Relaxed structures from a DFT study of the rock-salt TiN(001) / bcc W(110) junction

They can include metastable forms and reference structures, such as a clean host or a free molecule. Learned potentials proposed many of the starting structures, and made any amorphous part.

The stack (N60Ti60W72), relaxed in r2SCAN under constraints:
192
Lattice="8.3488 0 0 -4.4031 12.8169 0 0 0 33" pbc="T T F"
N 0 0 6.5
Ti 2.087 0 6.5
N 4.174 0 6.5
Ti 6.262 0 6.5
Ti -0.038 2.136 6.5
N 2.049 2.136 6.5
Ti 4.136 2.136 6.5
N 6.223 2.136 6.5
N -0.076 4.272 6.5
Ti 2.011 4.272 6.5
N 4.098 4.272 6.5
Ti 6.185 4.272 6.5
N -2.202 6.408 6.5
Ti -0.114 6.408 6.5
N 1.973 6.408 6.5
Ti 4.06 6.408 6.5
Ti -2.24 8.545 6.5
N -0.152 8.545 6.5
Ti 1.935 8.545 6.5
N 4.022 8.545 6.5
N -2.278 10.681 6.5
Ti -0.191 10.681 6.5
N 1.897 10.681 6.5
Ti 3.984 10.681 6.5
Ti 0 0 8.618
N 2.087 0 8.618
Ti 4.174 0 8.618
N 6.262 0 8.618
N -0.038 2.136 8.618
Ti 2.049 2.136 8.618
N 4.136 2.136 8.618
Ti 6.223 2.136 8.618
Ti -0.076 4.272 8.618
N 2.011 4.272 8.618
Ti 4.098 4.272 8.618
N 6.185 4.272 8.618
Ti -2.202 6.408 8.618
N -0.114 6.408 8.618
Ti 1.973 6.408 8.618
N 4.06 6.408 8.618
N -2.24 8.545 8.618
Ti -0.152 8.545 8.618
N 1.935 8.545 8.618
Ti 4.022 8.545 8.618
Ti -2.278 10.681 8.618
N -0.191 10.681 8.618
Ti 1.897 10.681 8.618
N 3.984 10.681 8.618
N 0.004 0.008 10.742
Ti 2.091 0.016 10.716
N 4.179 0.005 10.734
Ti 6.267 0.01 10.697
N 6.229 2.139 10.749
Ti -0.027 2.151 10.704
Ti 4.134 2.154 10.725
Ti 2.012 4.273 10.723
Ti 6.186 4.273 10.722
Ti -0.111 6.392 10.725
Ti 4.05 6.395 10.704
N 6.143 6.407 10.749
Ti -2.244 8.535 10.697
N -0.156 8.54 10.734
Ti 1.932 8.529 10.717
N 4.019 8.537 10.742
N -2.278 10.681 10.727
Ti -0.19 10.681 10.698
N 1.898 10.682 10.727
Ti 3.984 10.681 10.701
N 2.052 2.146 10.764
N -0.074 4.27 10.767
N 4.097 4.276 10.767
N 1.971 6.4 10.764
N 2.099 0.007 12.824
Ti 4.182 -0.001 12.843
N 6.278 0.002 12.822
N 6.186 4.273 12.844
N -2.254 8.544 12.822
Ti -0.158 8.548 12.843
N 1.926 8.539 12.824
Ti -2.29 10.668 12.826
N -0.19 10.682 12.801
Ti 1.911 10.695 12.826
N 3.985 10.682 12.81
Ti 0.022 0.032 12.864
N -0.02 2.145 12.884
N 4.144 2.142 12.856
Ti 6.249 2.124 12.867
Ti 2.057 2.158 12.925
Ti -0.07 4.263 12.92
N 2.012 4.273 12.934
Ti 4.094 4.283 12.92
N -0.12 6.404 12.856
Ti 1.967 6.388 12.926
N 4.045 6.402 12.884
Ti 6.124 6.423 12.868
Ti 4.003 8.515 12.864
N 0.057 0.017 14.911
Ti 4.197 2.083 14.949
N 6.267 2.088 14.911
Ti 6.187 4.273 14.927
N 6.107 6.459 14.911
N 3.968 8.531 14.911
Ti -2.256 8.559 14.941
N -0.172 8.601 14.893
Ti 1.9 8.596 14.897
N -2.298 10.645 14.886
Ti -0.189 10.682 14.893
N 1.92 10.719 14.887
Ti 3.985 10.682 14.897
Ti -2.278 12.769 14.898
N -0.206 12.762 14.893
Ti 1.878 12.805 14.941
N 2.104 2.141 15.027
N -0.095 4.278 15.034
N 4.121 4.27 15.034
N 1.921 6.407 15.027
Ti -0.171 6.465 14.95
Ti -0.02 2.151 15.074
Ti 2.013 4.274 15.078
Ti 4.045 6.397 15.073
W 0.331 0.023 17.006
W 3.699 8.527 17.006
W 0.033 8.922 17.012
W -2.55 10.446 17.005
W 2.175 10.92 17.005
W -0.412 12.443 17.012
W 6.225 1.678 17.057
W 2.551 1.95 17.078
W 4.663 4.106 17.097
W -0.635 4.443 17.098
W 1.479 6.601 17.079
W -2.199 6.871 17.056
W 1.842 8.937 19.233
W -1.245 9.832 19.248
W 3.989 10.686 19.225
W 0.874 11.54 19.248
W -2.213 12.434 19.233
W 7.404 0.416 19.274
W 4.363 1.344 19.26
W 1.212 2.128 19.272
W 6.574 3.018 19.285
W 3.471 3.838 19.349
W 0.561 4.717 19.348
W 5.808 5.536 19.285
W 2.821 6.426 19.272
W -0.331 7.212 19.259
W 4.977 8.138 19.274
W 5.934 0.86 21.501
W 2.863 1.705 21.505
W -0.207 2.559 21.525
W 5.077 3.43 21.523
W 2.017 4.278 21.535
W -1.042 5.126 21.523
W 4.241 5.997 21.525
W 1.172 6.851 21.505
W -1.9 7.696 21.501
W 3.358 8.558 21.486
W 0.281 9.4 21.488
W -2.815 10.268 21.49
W 2.446 11.105 21.49
W -0.65 11.973 21.488
W -3.727 12.815 21.486
W 7.513 0.434 23.741
W 4.437 1.288 23.741
W 1.36 2.143 23.741
W 6.633 2.997 23.741
W 3.556 3.852 23.741
W 0.48 4.706 23.741
W 5.752 5.561 23.741
W 2.676 6.415 23.741
W -0.401 7.269 23.741
W 4.871 8.124 23.741
W 1.795 8.978 23.741
W -1.282 9.833 23.741
W 3.991 10.687 23.741
W 0.914 11.542 23.741
W -2.162 12.396 23.741
W 0.703 0.007 25.978
W 5.975 0.861 25.978
W 2.899 1.715 25.978
W -0.178 2.57 25.978
W 5.094 3.424 25.978
W 2.018 4.279 25.978
W -1.059 5.133 25.978
W 4.214 5.988 25.978
W 1.137 6.842 25.978
W -1.939 7.697 25.978
W 3.333 8.551 25.978
W 0.257 9.406 25.978
W -2.82 10.26 25.978
W 2.453 11.115 25.978
W -0.624 11.969 25.978

The stack (N60Ti60W73), relaxed in r2SCAN under constraints:
193
Lattice="8.3488 0 0 -4.4031 12.8169 0 0 0 33" pbc="T T F"
N 0 0 6.5
Ti 2.087 0 6.5
N 4.174 0 6.5
Ti 6.262 0 6.5
Ti -0.038 2.136 6.5
N 2.049 2.136 6.5
Ti 4.136 2.136 6.5
N 6.223 2.136 6.5
N -0.076 4.272 6.5
Ti 2.011 4.272 6.5
N 4.098 4.272 6.5
Ti 6.185 4.272 6.5
N -2.202 6.408 6.5
Ti -0.114 6.408 6.5
N 1.973 6.408 6.5
Ti 4.06 6.408 6.5
Ti -2.24 8.545 6.5
N -0.152 8.545 6.5
Ti 1.935 8.545 6.5
N 4.022 8.545 6.5
N -2.278 10.681 6.5
Ti -0.191 10.681 6.5
N 1.897 10.681 6.5
Ti 3.984 10.681 6.5
Ti 0 0 8.618
N 2.087 0 8.618
Ti 4.174 0 8.618
N 6.262 0 8.618
N -0.038 2.136 8.618
Ti 2.049 2.136 8.618
N 4.136 2.136 8.618
Ti 6.223 2.136 8.618
Ti -0.076 4.272 8.618
N 2.011 4.272 8.618
Ti 4.098 4.272 8.618
N 6.185 4.272 8.618
Ti -2.202 6.408 8.618
N -0.114 6.408 8.618
Ti 1.973 6.408 8.618
N 4.06 6.408 8.618
N -2.24 8.545 8.618
Ti -0.152 8.545 8.618
N 1.935 8.545 8.618
Ti 4.022 8.545 8.618
Ti -2.278 10.681 8.618
N -0.191 10.681 8.618
Ti 1.897 10.681 8.618
N 3.984 10.681 8.618
Ti 2.09 0.018 10.721
Ti 6.265 0.014 10.708
Ti -0.042 2.134 10.742
Ti 4.142 2.14 10.742
Ti 2.01 4.255 10.721
Ti 6.184 4.26 10.708
Ti -0.118 6.394 10.713
N 1.973 6.403 10.729
Ti 4.063 6.386 10.711
N 6.147 6.398 10.741
Ti -2.239 8.538 10.705
N -0.152 8.545 10.72
N 4.023 8.545 10.719
Ti 1.936 8.552 10.705
N -2.276 10.687 10.729
Ti -0.185 10.696 10.713
N 1.898 10.693 10.74
Ti 3.983 10.704 10.711
N 0 0.009 10.76
N 4.18 0.009 10.757
N 2.05 2.137 10.755
N 6.224 2.137 10.775
N -0.08 4.265 10.758
N 4.1 4.265 10.76
N -0.121 6.402 12.819
Ti 1.97 6.396 12.83
N 4.061 6.402 12.818
N -2.237 8.536 12.794
Ti -0.151 8.546 12.812
Ti 4.023 8.546 12.813
N 1.935 8.556 12.794
Ti -2.272 10.696 12.829
N -0.181 10.689 12.819
N 3.986 10.689 12.817
N 2.094 0.004 12.856
Ti 4.2 0 12.895
N 6.267 0.022 12.918
Ti 8.341 0.001 12.906
N -0.047 2.138 12.88
Ti 2.051 2.137 12.883
N 4.149 2.136 12.88
Ti 6.225 2.137 12.884
Ti -0.098 4.275 12.896
N 2.007 4.271 12.856
Ti 4.109 4.273 12.906
N 6.183 4.252 12.919
Ti 6.144 6.366 12.86
Ti 1.903 10.726 12.86
N 6.136 6.418 14.938
Ti -0.132 6.463 14.894
N 1.972 6.468 14.871
Ti 4.057 6.452 14.895
Ti -2.233 8.529 14.854
N -0.15 8.547 14.898
N 4.024 8.546 14.863
Ti 1.932 8.564 14.854
N -2.272 10.625 14.871
Ti -0.169 10.63 14.894
Ti 3.992 10.641 14.895
N 1.912 10.675 14.938
Ti 0.027 2.127 14.984
N 2.052 2.138 14.982
Ti 4.076 2.147 14.984
N -0.073 4.325 14.954
Ti 2.005 4.326 14.981
N 4.083 4.336 14.983
N -4.383 12.757 14.983
Ti -2.305 12.766 14.981
N -0.227 12.767 14.954
Ti 6.262 0.028 15.223
Ti 6.19 4.248 15.223
N 6.226 2.138 15.469
W -2.246 6.619 17.037
W 1.957 6.697 16.975
W -0.149 8.548 17.017
W 4.025 8.546 16.975
W -2.258 10.397 16.975
W 1.948 10.476 17.036
W 2.053 2.139 17.089
W 3.82 4.632 17.111
W 0.114 4.809 17.073
W -0.412 12.285 17.073
W -4.118 12.464 17.111
W 4.909 2.138 17.382
W 7.546 2.141 17.382
W 5.421 4.655 19.283
W -0.73 6.372 19.283
W 4.46 7.195 19.283
W 1.433 8.172 19.283
W -1.725 8.926 19.284
W 3.596 9.903 19.282
W 0.437 10.725 19.284
W 2.634 12.442 19.284
W 2.293 5.505 19.36
W -2.587 11.593 19.36
W 3.953 0.476 19.467
W 0.942 1.292 19.471
W 3.167 2.988 19.471
W 0.156 3.803 19.467
W 6.229 2.14 19.598
W -1.45 4.304 21.625
W 3.839 5.149 21.598
W 0.749 6.008 21.589
W -2.327 6.836 21.553
W 2.938 7.702 21.557
W -0.146 8.549 21.554
W 5.119 9.396 21.557
W 2.035 10.263 21.553
W -1.041 11.09 21.589
W 4.218 11.949 21.598
W 1.158 12.794 21.626
W 2.476 0.849 21.659
W -0.57 1.697 21.67
W 4.681 2.584 21.67
W 1.636 3.432 21.659
W 4.035 0.432 23.842
W 0.958 1.287 23.842
W 6.231 2.141 23.842
W 3.154 2.996 23.842
W 0.078 3.85 23.842
W 5.35 4.705 23.842
W 2.274 5.559 23.842
W -0.803 6.414 23.842
W 4.47 7.268 23.842
W 1.393 8.123 23.842
W -1.683 8.977 23.842
W 3.589 9.832 23.842
W 0.512 10.686 23.842
W -2.564 11.541 23.842
W 2.708 12.395 23.842
W 5.573 0.005 26.079
W 2.497 0.86 26.079
W -0.58 1.714 26.079
W 4.693 2.569 26.079
W 1.616 3.423 26.079
W -1.46 4.278 26.079
W 3.812 5.132 26.079
W 0.735 5.987 26.079
W -2.341 6.841 26.079
W 2.931 7.695 26.079
W -0.145 8.55 26.079
W -3.222 9.404 26.079
W 2.051 10.259 26.079
W -1.026 11.113 26.079
W -4.102 11.968 26.079

The stack (N60Ti60W73), relaxed in r2SCAN under constraints:
193
Lattice="8.3488 0 0 -4.4031 12.8169 0 0 0 33" pbc="T T F"
N 0 0 6.5
Ti 2.087 0 6.5
N 4.174 0 6.5
Ti 6.262 0 6.5
Ti -0.038 2.136 6.5
N 2.049 2.136 6.5
Ti 4.136 2.136 6.5
N 6.223 2.136 6.5
N -0.076 4.272 6.5
Ti 2.011 4.272 6.5
N 4.098 4.272 6.5
Ti 6.185 4.272 6.5
N -2.202 6.408 6.5
Ti -0.114 6.408 6.5
N 1.973 6.408 6.5
Ti 4.06 6.408 6.5
Ti -2.24 8.545 6.5
N -0.152 8.545 6.5
Ti 1.935 8.545 6.5
N 4.022 8.545 6.5
N -2.278 10.681 6.5
Ti -0.191 10.681 6.5
N 1.897 10.681 6.5
Ti 3.984 10.681 6.5
Ti 0 0 8.618
N 2.087 0 8.618
Ti 4.174 0 8.618
N 6.262 0 8.618
N -0.038 2.136 8.618
Ti 2.049 2.136 8.618
N 4.136 2.136 8.618
Ti 6.223 2.136 8.618
Ti -0.076 4.272 8.618
N 2.011 4.272 8.618
Ti 4.098 4.272 8.618
N 6.185 4.272 8.618
Ti -2.202 6.408 8.618
N -0.114 6.408 8.618
Ti 1.973 6.408 8.618
N 4.06 6.408 8.618
N -2.24 8.545 8.618
Ti -0.152 8.545 8.618
N 1.935 8.545 8.618
Ti 4.022 8.545 8.618
Ti -2.278 10.681 8.618
N -0.191 10.681 8.618
Ti 1.897 10.681 8.618
N 3.984 10.681 8.618
Ti 2.088 0.001 10.725
Ti 6.262 0.001 10.727
Ti -0.039 2.123 10.722
Ti 4.125 2.125 10.704
N 6.215 2.135 10.749
N -0.081 4.27 10.737
Ti 2.007 4.261 10.718
N 4.094 4.266 10.745
Ti 6.179 4.265 10.7
N -2.201 6.408 10.73
Ti -0.113 6.41 10.702
N 1.975 6.411 10.731
Ti 4.061 6.409 10.706
N -0.146 8.549 10.737
Ti -2.234 8.557 10.718
Ti 1.943 8.554 10.701
N 4.028 8.552 10.744
Ti -0.188 10.696 10.723
N 1.906 10.683 10.749
Ti 3.996 10.693 10.705
N 4.174 0.003 10.758
N 2.045 2.131 10.759
N -2.272 10.688 10.758
N -4.402 12.815 10.757
N 6.262 0.002 12.837
Ti -0.089 4.268 12.849
N 1.999 4.275 12.823
N 6.168 4.274 12.828
N -0.112 6.41 12.807
Ti 1.991 6.423 12.833
N 4.062 6.41 12.817
Ti 6.133 6.397 12.833
N -2.223 8.546 12.823
N 1.956 8.546 12.829
N 2.089 0.001 12.891
Ti 4.182 0.006 12.899
N -0.052 2.135 12.85
Ti 2.033 2.138 12.907
N 4.113 2.129 12.889
Ti 6.192 2.16 12.873
Ti 4.079 4.243 12.872
Ti -0.137 8.552 12.85
Ti 4.045 8.577 12.871
Ti -2.257 10.683 12.908
N -0.173 10.686 12.851
Ti 1.93 10.66 12.874
N 4.01 10.69 12.888
Ti 3.939 12.815 12.896
Ti 6.266 0.006 14.916
Ti -0.114 2.187 14.948
N 6.161 2.193 14.922
N -0.11 4.336 14.908
Ti 1.973 4.34 14.892
N 4.042 4.261 14.928
Ti 6.163 4.296 14.949
Ti -0.11 6.41 14.899
N 1.999 6.444 14.906
Ti 4.063 6.412 14.902
N 6.128 6.376 14.906
Ti -2.195 8.482 14.892
N -0.113 8.485 14.91
N 4.085 8.56 14.928
Ti -0.107 10.639 14.948
N 1.964 10.627 14.925
Ti 2.075 0.005 15.015
N 8.313 0.024 15.018
N 1.975 2.181 14.993
Ti 1.964 8.524 14.95
N -2.199 10.644 14.993
N -0.188 12.797 15.023
Ti 4.096 2.1 15.102
Ti 4.026 10.714 15.095
W 3.828 4.277 17.024
W 0.019 4.676 17.036
W 5.911 6.202 17.032
W 2.225 6.623 17.032
W -0.245 8.147 17.036
W 4.314 8.55 17.025
W 1.577 2.454 17.078
W 6.18 2.575 17.069
W 1.954 10.245 17.073
W -1.787 10.377 17.075
W 7.726 0.192 17.153
W 0.434 12.628 17.163
W 2.115 0.01 17.565
W -0.26 2.978 19.299
W 5.061 3.871 19.335
W 1.926 4.686 19.288
W -1.167 5.588 19.323
W 4.077 6.42 19.277
W 0.97 7.26 19.321
W -2.122 8.159 19.289
W 3.094 8.97 19.337
W 0.066 9.866 19.3
W 5.904 1.277 19.383
W 2.901 2.193 19.359
W -3.095 10.651 19.361
W 2.256 11.563 19.384
W 0.566 0.449 19.511
W -0.756 12.394 19.518
W 2.105 0.014 21.646
W 7.379 0.876 21.626
W 4.329 1.743 21.606
W 1.256 2.599 21.58
W 6.53 3.445 21.581
W 3.447 4.304 21.565
W 0.366 5.137 21.561
W 5.619 6.007 21.565
W 2.538 6.838 21.564
W -0.558 7.709 21.562
W 4.711 8.54 21.566
W 1.627 9.399 21.582
W -1.448 10.246 21.581
W 3.829 11.103 21.607
W 0.78 11.969 21.626
W 0.569 0.442 23.824
W 5.841 1.296 23.824
W 2.764 2.151 23.824
W -0.312 3.005 23.824
W 4.96 3.86 23.824
W 1.884 4.714 23.824
W -1.193 5.569 23.824
W 4.08 6.423 23.824
W 1.003 7.278 23.824
W -2.073 8.132 23.824
W 3.199 8.986 23.824
W 0.123 9.841 23.824
W -2.954 10.695 23.824
W 2.318 11.55 23.824
W -0.758 12.404 23.824
W 2.107 0.015 26.062
W 7.379 0.869 26.062
W 4.303 1.724 26.062
W 1.226 2.578 26.062
W 6.499 3.432 26.062
W 3.422 4.287 26.062
W 0.346 5.141 26.062
W 5.618 5.996 26.062
W 2.541 6.85 26.062
W -0.535 7.705 26.062
W 4.737 8.559 26.062
W 1.661 9.414 26.062
W -1.416 10.268 26.062
W 3.857 11.123 26.062
W 0.78 11.977 26.062

The stack (N60Ti60W72), relaxed in r2SCAN under constraints:
192
Lattice="8.3488 0 0 -4.4031 12.8169 0 0 0 33" pbc="T T F"
N 0 0 6.5
Ti 2.087 0 6.5
N 4.174 0 6.5
Ti 6.262 0 6.5
Ti -0.038 2.136 6.5
N 2.049 2.136 6.5
Ti 4.136 2.136 6.5
N 6.223 2.136 6.5
N -0.076 4.272 6.5
Ti 2.011 4.272 6.5
N 4.098 4.272 6.5
Ti 6.185 4.272 6.5
N -2.202 6.408 6.5
Ti -0.114 6.408 6.5
N 1.973 6.408 6.5
Ti 4.06 6.408 6.5
Ti -2.24 8.545 6.5
N -0.152 8.545 6.5
Ti 1.935 8.545 6.5
N 4.022 8.545 6.5
N -2.278 10.681 6.5
Ti -0.191 10.681 6.5
N 1.897 10.681 6.5
Ti 3.984 10.681 6.5
Ti 0 0 8.618
N 2.087 0 8.618
Ti 4.174 0 8.618
N 6.262 0 8.618
N -0.038 2.136 8.618
Ti 2.049 2.136 8.618
N 4.136 2.136 8.618
Ti 6.223 2.136 8.618
Ti -0.076 4.272 8.618
N 2.011 4.272 8.618
Ti 4.098 4.272 8.618
N 6.185 4.272 8.618
Ti -2.202 6.408 8.618
N -0.114 6.408 8.618
Ti 1.973 6.408 8.618
N 4.06 6.408 8.618
N -2.24 8.545 8.618
Ti -0.152 8.545 8.618
N 1.935 8.545 8.618
Ti 4.022 8.545 8.618
Ti -2.278 10.681 8.618
N -0.191 10.681 8.618
Ti 1.897 10.681 8.618
N 3.984 10.681 8.618
Ti 2.098 0.007 10.721
Ti 6.253 0.005 10.745
Ti -0.049 2.129 10.721
Ti 4.146 2.131 10.745
N -0.078 4.266 10.74
Ti 2.018 4.255 10.713
Ti 6.178 4.254 10.719
Ti -0.117 6.402 10.704
N 1.973 6.407 10.721
Ti 4.064 6.39 10.708
N 6.147 6.401 10.73
N 4.022 8.546 10.721
Ti -2.236 8.55 10.703
N -0.152 8.551 10.73
Ti 1.932 8.563 10.708
N -2.275 10.687 10.74
Ti -0.183 10.699 10.719
Ti 3.977 10.697 10.713
N -0.001 0.004 10.754
N 4.176 0.006 10.775
N 2.051 2.132 10.754
N 6.222 2.129 10.775
N 4.101 4.26 10.754
N 1.894 10.693 10.754
N 2.091 0.003 12.845
N -0.041 2.132 12.845
N 2.016 4.273 12.826
N -0.116 6.409 12.797
Ti 1.97 6.411 12.813
N 4.063 6.392 12.804
Ti 6.15 6.389 12.838
N -2.238 8.543 12.797
Ti 4.025 8.541 12.813
Ti -0.154 8.564 12.838
N 1.933 8.56 12.804
N 3.98 10.68 12.826
Ti 4.178 0.013 12.929
N 6.257 0.005 12.935
Ti 2.059 2.144 12.874
N 4.141 2.131 12.935
Ti 6.221 2.122 12.929
Ti 4.109 4.249 12.905
Ti -0.087 4.274 12.855
N 6.185 4.257 12.878
Ti -2.266 10.679 12.855
N -0.19 10.695 12.879
Ti 1.886 10.703 12.905
Ti 3.936 12.809 12.874
Ti 0.007 2.151 14.932
N 2.035 2.195 14.939
N -0.075 4.313 14.897
Ti 2.012 4.328 14.918
Ti -0.123 6.442 14.858
N 1.969 6.439 14.857
Ti 4.058 6.422 14.872
N 6.146 6.401 14.906
Ti -2.231 8.51 14.86
Ti 1.937 8.53 14.872
N 4.026 8.513 14.857
N -0.151 8.551 14.906
N -2.279 10.639 14.897
Ti 3.983 10.624 14.918
Ti -2.36 12.8 14.932
N 3.96 12.757 14.939
Ti 6.193 4.241 15.024
N 4.105 4.29 15.028
Ti -0.197 10.711 15.025
N 1.891 10.662 15.028
Ti 4.117 2.144 15.062
Ti 1.879 12.808 15.062
N 4.149 0.016 15.207
N 6.25 2.119 15.207
W -0.022 4.658 16.991
W 1.926 6.536 16.964
W 6.122 6.476 16.995
W 4.065 8.413 16.965
W -0.126 8.477 16.995
W -2.332 10.291 16.992
W 1.838 2.413 17.064
W 3.931 4.665 17.089
W 2.066 10.29 17.088
W -4.191 12.539 17.064
W 3.224 0.119 17.175
W 7.174 2.016 17.175
W 5.485 4.451 19.25
W -0.671 6.196 19.232
W -1.679 8.756 19.234
W 0.512 10.5 19.25
W 3.296 2.71 19.297
W 2.327 5.245 19.277
W 4.516 6.988 19.262
W 1.483 7.964 19.26
W 3.671 9.707 19.276
W 2.702 12.242 19.297
W 1.026 1.067 19.351
W 0.165 3.555 19.358
W -2.516 11.396 19.358
W 4.133 0.211 19.514
W 6.268 1.923 19.515
W 3.893 4.913 21.528
W 0.812 5.773 21.527
W -2.267 6.619 21.505
W 2.999 7.476 21.508
W -0.085 8.332 21.505
W 5.185 9.179 21.527
W 2.104 10.039 21.528
W 2.555 0.641 21.602
W -0.504 1.493 21.602
W 4.755 2.375 21.612
W 1.704 3.203 21.557
W -1.381 4.086 21.562
W -0.971 10.866 21.562
W 4.292 11.748 21.557
W 1.242 12.576 21.612
W 4.102 0.213 23.791
W 1.025 1.068 23.791
W 6.298 1.922 23.791
W 3.221 2.776 23.791
W 0.145 3.631 23.791
W 5.417 4.485 23.791
W 2.341 5.34 23.791
W -0.736 6.194 23.791
W 4.537 7.049 23.791
W 1.46 7.903 23.791
W -1.616 8.758 23.791
W 3.656 9.612 23.791
W 0.579 10.467 23.791
W -2.497 11.321 23.791
W 2.775 12.176 23.791
W 2.564 0.64 26.028
W -0.513 1.495 26.028
W 4.76 2.349 26.028
W 1.683 3.204 26.028
W -1.393 4.058 26.028
W 3.879 4.913 26.028
W 0.802 5.767 26.028
W -2.274 6.622 26.028
W 2.998 7.476 26.028
W -0.078 8.33 26.028
W -3.155 9.185 26.028
W 2.118 10.039 26.028
W -0.959 10.894 26.028
W -4.035 11.748 26.028
W 1.237 12.603 26.028

The stack (N60Ti60W74), relaxed in r2SCAN under constraints:
194
Lattice="8.3488 0 0 -4.4031 12.8169 0 0 0 33" pbc="T T F"
N 0 0 6.5
Ti 2.087 0 6.5
N 4.174 0 6.5
Ti 6.262 0 6.5
Ti -0.038 2.136 6.5
N 2.049 2.136 6.5
Ti 4.136 2.136 6.5
N 6.223 2.136 6.5
N -0.076 4.272 6.5
Ti 2.011 4.272 6.5
N 4.098 4.272 6.5
Ti 6.185 4.272 6.5
N -2.202 6.408 6.5
Ti -0.114 6.408 6.5
N 1.973 6.408 6.5
Ti 4.06 6.408 6.5
Ti -2.24 8.545 6.5
N -0.152 8.545 6.5
Ti 1.935 8.545 6.5
N 4.022 8.545 6.5
N -2.278 10.681 6.5
Ti -0.191 10.681 6.5
N 1.897 10.681 6.5
Ti 3.984 10.681 6.5
Ti 0 0 8.618
N 2.087 0 8.618
Ti 4.174 0 8.618
N 6.262 0 8.618
N -0.038 2.136 8.618
Ti 2.049 2.136 8.618
N 4.136 2.136 8.618
Ti 6.223 2.136 8.618
Ti -0.076 4.272 8.618
N 2.011 4.272 8.618
Ti 4.098 4.272 8.618
N 6.185 4.272 8.618
Ti -2.202 6.408 8.618
N -0.114 6.408 8.618
Ti 1.973 6.408 8.618
N 4.06 6.408 8.618
N -2.24 8.545 8.618
Ti -0.152 8.545 8.618
N 1.935 8.545 8.618
Ti 4.022 8.545 8.618
Ti -2.278 10.681 8.618
N -0.191 10.681 8.618
Ti 1.897 10.681 8.618
N 3.984 10.681 8.618
N 0.007 0.005 10.743
Ti 2.095 0.015 10.701
Ti 6.264 0.016 10.714
Ti -0.031 2.143 10.735
Ti 4.134 2.14 10.742
Ti 2.014 4.269 10.742
Ti 6.18 4.266 10.735
Ti -0.115 6.393 10.714
Ti 4.054 6.394 10.701
N 6.141 6.404 10.743
Ti -2.244 8.54 10.712
N -0.153 8.544 10.722
Ti 1.938 8.529 10.709
N 4.021 8.538 10.732
N -2.276 10.689 10.732
Ti -0.192 10.697 10.709
N 1.899 10.682 10.722
Ti 3.99 10.686 10.712
N 4.176 0.01 10.751
N 2.053 2.139 10.77
N 6.224 2.139 10.756
N -0.076 4.27 10.756
N 4.096 4.27 10.771
N 1.973 6.399 10.751
N -0.027 2.139 12.85
N -0.122 6.417 12.83
Ti -0.161 8.543 12.814
N 1.935 8.538 12.804
Ti 4.025 8.52 12.842
N -2.246 8.551 12.804
Ti -2.277 10.706 12.842
N -0.187 10.688 12.803
Ti 1.908 10.684 12.815
N 3.993 10.675 12.804
N 1.869 12.81 12.83
N 2.102 0.014 12.889
Ti 4.17 0.005 12.886
Ti 2.072 2.128 12.909
N 4.138 2.145 12.893
Ti 6.22 2.119 12.883
Ti -0.07 4.29 12.882
N 2.012 4.264 12.892
Ti 4.078 4.281 12.909
N 6.177 4.271 12.85
Ti 1.98 6.405 12.886
N 4.048 6.396 12.89
Ti 6.119 6.423 12.857
Ti -4.372 12.804 12.857
Ti -0.068 2.066 14.926
Ti 6.221 4.344 14.927
Ti -0.13 6.506 14.93
N 6.122 6.475 14.924
N 4.019 8.541 14.93
Ti -2.254 8.583 14.861
N -0.164 8.591 14.876
Ti 1.925 8.576 14.861
N 1.913 10.637 14.876
Ti 4.003 10.644 14.862
N -2.271 10.686 14.93
Ti -0.177 10.652 14.86
Ti 1.879 12.721 14.93
N -4.373 12.752 14.923
Ti 4.239 2.13 15.012
N 6.265 2.063 14.988
N -0.112 4.347 14.988
Ti 1.914 4.28 15.01
N 1.944 6.48 14.981
N -0.195 12.748 14.981
Ti 2.112 0.049 15.116
Ti 4.04 6.363 15.115
N 2.034 2.122 15.182
N 4.115 4.289 15.188
W -2.135 6.811 17.031
W 4.002 8.621 17.029
W -0.231 8.718 16.999
W 1.979 10.507 17
W -2.25 10.609 17.028
W 3.887 12.416 17.031
W 6.457 1.755 17.112
W -0.296 4.656 17.112
W 1.819 6.853 17.104
W -0.066 12.375 17.104
W 0.834 2.244 17.334
W 5.328 4.167 17.336
W 3.418 1.967 17.477
W 2.746 4.444 17.471
W 0.201 7.426 19.347
W -2.802 8.333 19.32
W 4.564 10.899 19.322
W 1.561 11.806 19.346
W 3.358 6.629 19.389
W 2.408 9.138 19.355
W -0.644 10.094 19.353
W -1.597 12.602 19.39
W 8.097 0.686 19.493
W 5.061 1.527 19.496
W -1.092 3.208 19.481
W 1.104 4.889 19.496
W -1.932 5.729 19.494
W 1.99 2.353 19.637
W 4.173 4.062 19.637
W 1.774 7.064 21.647
W -1.307 7.926 21.644
W 3.966 8.769 21.621
W 0.882 9.617 21.616
W -2.203 10.465 21.621
W 3.071 11.308 21.644
W -0.01 12.169 21.647
W 1.318 0.186 21.678
W 6.587 1.056 21.696
W 3.528 1.903 21.734
W 0.427 2.781 21.735
W 5.739 3.636 21.735
W 2.638 4.514 21.733
W -0.42 5.361 21.696
W 4.849 6.23 21.678
W -0.21 0.646 23.914
W 5.063 1.5 23.914
W 1.986 2.355 23.914
W -1.09 3.209 23.914
W 4.182 4.064 23.914
W 1.106 4.918 23.914
W -1.971 5.773 23.914
W 3.301 6.627 23.914
W 0.225 7.481 23.914
W -2.852 8.336 23.914
W 2.421 9.19 23.914
W -0.656 10.045 23.914
W -3.732 10.899 23.914
W 1.54 11.754 23.914
W -1.536 12.608 23.914
W 1.329 0.219 26.151
W 6.601 1.073 26.151
W 3.524 1.927 26.151
W 0.448 2.782 26.151
W 5.72 3.636 26.151
W 2.644 4.491 26.151
W -0.433 5.345 26.151
W 4.84 6.2 26.151
W 1.763 7.054 26.151
W -1.313 7.909 26.151
W 3.959 8.763 26.151
W 0.883 9.618 26.151
W -2.194 10.472 26.151
W 3.078 11.327 26.151
W 0.002 12.181 26.151
